Cs4MgAs2 (R-3m)

This crystal was derived from Cs4BeAs2 (R-3m; itself a constructed crystal) by replacing Be by Mg.

HSE06: hybrid DFT (VASP), gave the structure
r2SCAN: meta-GGA DFT (VASP), relaxed for itself
SevenNet-0: machine-learned potential, relaxed for itself
mBEEF: meta-GGA DFT (VASP), relaxed for itself

Computing times, on virtual CPUs of a shared Intel Xeon server
Method | k-points | One run
HSE06 (VASP) | 3×3×3 | 5.2 min on 4 CPUs
r2SCAN (VASP) | 8×8×8 | 3.9 min on 4 CPUs
mBEEF (VASP) | 8×8×8 | 2.7 min on 6 CPUs
LAK (VASP) | 8×8×8 | 3 min on 8 CPUs
HSE12s (VASP) | 3×3×3 | 1.7 min on 6 CPUs
SevenNet-0 | n/a | under 1 s on 1 CPU
One run is the wall time to compute the 7-atom cell from scratch, at fixed geometry with those k-points, plus any analysis of its bands, orbitals and charges, which differs between methods. Semilocal runs correct the energies, forces and stresses of HSE06 (VASP) for a coarse k-mesh, and a single run's time leaves them out.

mBEEF is a meta-GGA that was fitted to molecules, solids and adsorption together. mBEEF typically makes a semiconductor's gap 0.5 eV too narrow. The HSE06 k-mesh is coarse, which can put its gap about 0.05 eV off.

Property | Method and value
Band gap (eV) | HSE06 gives 0.98, r2SCAN gives 0.72, mBEEF gives 0.89
Formation energy (eV/atom) | HSE06 gives −0.463, r2SCAN gives −0.553, SevenNet-0 gives −0.385, mBEEF gives −0.507
Volume per atom (Å³) | HSE06 gives 49.30, r2SCAN gives 49.19, SevenNet-0 gives 50.20, mBEEF gives 50.20
Bulk modulus (GPa) | SevenNet-0 gives 8
Harmonic-mean electron mass (m_e) | r2SCAN gives 0.266, mBEEF gives 0.294
Harmonic-mean hole mass (m_e) | r2SCAN gives 1.62, mBEEF gives 1.83

In HSE06 the gap is indirect; the conduction edge is mainly Cs s and As s. WC in the program Quantum ESPRESSO disagrees on the band gap, giving 0.41 eV. PBEsol in the program GPAW disagrees on the band gap, giving 0.42 eV.

At 0 K, SevenNet-0 finds no imaginary vibration in a supercell of 28 atoms.

The crystal is trigonal (R-3m). Its primitive cell in extended XYZ format, in Å:
7
Lattice="-6.402 0 0 3.201 -5.5443 0 3.201 1.8481 9.7223" pbc="T T T"
Mg 0 0 0
As 0 0 2.46
As 0 -3.696 7.262
Cs 0 0 6.092
Cs 0 -3.696 3.631
Cs -3.201 -1.848 1.592
Cs 3.201 -1.848 8.13